Relaxed structures: Al0.0625Ga0.9375As0.875Sb0.125/InAs on InP(110)

Each layer is strained to the substrate's lattice, and an alloy is one quasirandom cell.

Bulk Al0.0625Ga0.9375As0.875Sb0.125, strained in its (110) plane (1 Al, 14 As, 15 Ga and 2 Sb atoms), relaxed in r2SCAN+rVV10:
32
Lattice="8.3226 0 0 0 11.77 0 0 0 7.9646" pbc="T T T"
As 2.101 4.461 1.012
Sb 6.23 4.458 1.016
Ga 0.089 5.949 0.991
Ga 4.08 5.969 1.009
As 2.092 10.285 1.007
As 6.23 10.287 1.012
Ga 4.158 11.749 1.001
Ga 0.002 11.678 1.076
As 0.018 1.446 3.007
As 4.146 1.459 3.002
Ga 2.085 2.931 2.994
As 0.018 7.393 3
As 4.144 7.401 3
Ga 2.095 8.815 3.001
Ga 6.228 8.793 2.987
Al 6.244 2.831 3.081
As 6.223 4.45 4.949
Ga 0.017 11.65 4.903
As 2.1 4.455 4.965
Ga 0.004 5.876 4.977
Ga 4.159 5.899 4.96
As 2.095 10.287 4.963
As 6.227 10.286 4.963
Ga 4.141 11.734 4.975
Ga 6.14 2.935 6.88
Sb 0.007 1.474 6.956
As 4.141 1.464 6.955
Ga 2.165 3.006 6.968
As 0.019 7.397 6.952
As 4.145 7.397 6.953
Ga 2.083 8.83 6.951
Ga 6.243 8.816 6.969

A superlattice of the two layers (2 Al, 60 As, 30 Ga, 32 In and 4 Sb atoms), relaxed in r2SCAN:
128
Lattice="8.3226 0 0 0 11.77 0 0 0 33.6038" pbc="T T T"
Ga 0.001 0.025 1.01
Ga 4.16 0.022 1.039
Sb 6.245 4.508 1.02
Ga 0.09 5.98 1.03
Ga 4.073 5.971 1.017
As 2.079 4.517 1.063
As 2.078 10.41 1.061
As 6.244 10.409 1.066
As 0.015 1.534 2.969
As 4.145 1.539 3.006
Ga 2.082 2.996 3.02
As 0.016 7.468 2.999
As 4.145 7.47 2.97
Ga 2.088 8.884 3.006
Ga 6.234 8.866 2.994
Al 6.241 2.901 3.089
Ga 4.157 5.976 4.948
Ga 0.015 11.717 4.866
Ga 4.141 0.033 4.969
As 2.1 4.53 4.976
As 6.22 4.522 4.957
Ga 0.003 5.946 4.974
As 2.095 10.354 4.97
As 6.225 10.353 4.969
Sb 0.006 1.542 6.932
Ga 6.138 3.007 6.893
As 0.017 7.466 6.948
As 4.145 7.467 6.946
As 4.14 1.534 6.95
Ga 2.164 3.075 6.971
Ga 2.08 8.9 6.961
Ga 6.242 8.885 6.973
Ga 0.089 6.016 8.948
Ga 4.159 0.05 8.958
As 2.1 4.528 8.978
Sb 6.23 4.523 9.008
Ga 4.079 6.037 8.966
As 2.091 10.359 8.98
As 6.229 10.358 8.976
Ga -0.001 11.749 9.03
As 0.019 7.465 10.95
Ga 6.229 8.864 10.949
As 0.017 1.51 10.972
As 4.146 1.526 10.958
Ga 2.083 2.995 10.957
As 4.142 7.474 10.952
Ga 2.093 8.892 10.978
Al 6.244 2.895 11.084
Ga 4.152 0.036 12.928
As 2.098 4.525 12.922
Ga 0.002 5.933 12.91
Ga 4.16 5.955 12.897
As 6.229 10.36 12.924
Ga 0.011 11.721 12.882
As 6.224 4.521 12.961
As 2.097 10.361 12.957
As 4.162 1.581 14.869
Sb 8.319 1.573 14.918
Ga 2.17 3.041 14.897
Ga 6.149 3.047 14.933
As 4.163 7.455 14.861
As 8.322 7.453 14.856
Ga 2.081 8.832 14.9
Ga 6.242 8.839 14.883
As 2.104 4.339 16.97
As 6.22 4.339 16.996
In 0 5.883 16.981
In 4.163 5.928 17.019
As 2.103 10.147 16.972
As 6.219 10.146 16.966
In 4.162 11.758 16.987
In 0 11.669 17.124
As 4.162 1.357 19.223
In 2.086 2.914 19.193
In 6.237 2.914 19.206
As 0.001 7.245 19.226
In 2.086 8.789 19.223
In 6.236 8.788 19.222
As 0 1.367 19.281
As 4.16 7.248 19.272
As 2.078 4.296 21.43
As 6.245 4.301 21.431
In 0.002 5.848 21.444
As 2.078 10.197 21.435
As 6.246 10.196 21.437
In 4.161 11.735 21.446
In 4.161 5.835 21.469
In 0.001 11.742 21.488
In 6.241 2.904 23.644
In 2.082 8.793 23.648
As 0.001 1.369 23.692
As 4.161 1.362 23.663
In 2.082 2.908 23.656
As 0.001 7.251 23.658
As 4.161 7.251 23.67
In 6.242 8.793 23.655
As 6.242 4.317 25.843
As 2.082 4.31 25.872
In 0.002 5.853 25.877
In 4.161 5.853 25.884
As 2.082 10.19 25.864
As 6.242 10.189 25.875
In 0.001 11.73 25.894
In 4.162 11.735 25.882
In 6.242 2.92 28.047
As 4.165 1.371 28.097
As 8.32 1.375 28.096
In 2.082 2.913 28.089
As 4.165 7.242 28.106
As 8.321 7.241 28.103
In 2.082 8.776 28.065
In 6.242 8.789 28.09
As 2.082 4.305 30.313
As 6.242 4.315 30.254
In 0.006 5.862 30.34
In 4.157 5.863 30.339
As 2.081 10.192 30.259
As 6.243 10.188 30.306
In 0.006 11.733 30.3
In 4.157 11.732 30.311
In 6.244 2.849 32.411
As 0.023 1.324 32.541
In 2.08 2.933 32.546
In 2.081 8.875 32.514
As 4.14 1.326 32.562
As 0.025 7.284 32.564
As 4.138 7.284 32.559
In 6.242 8.828 32.552
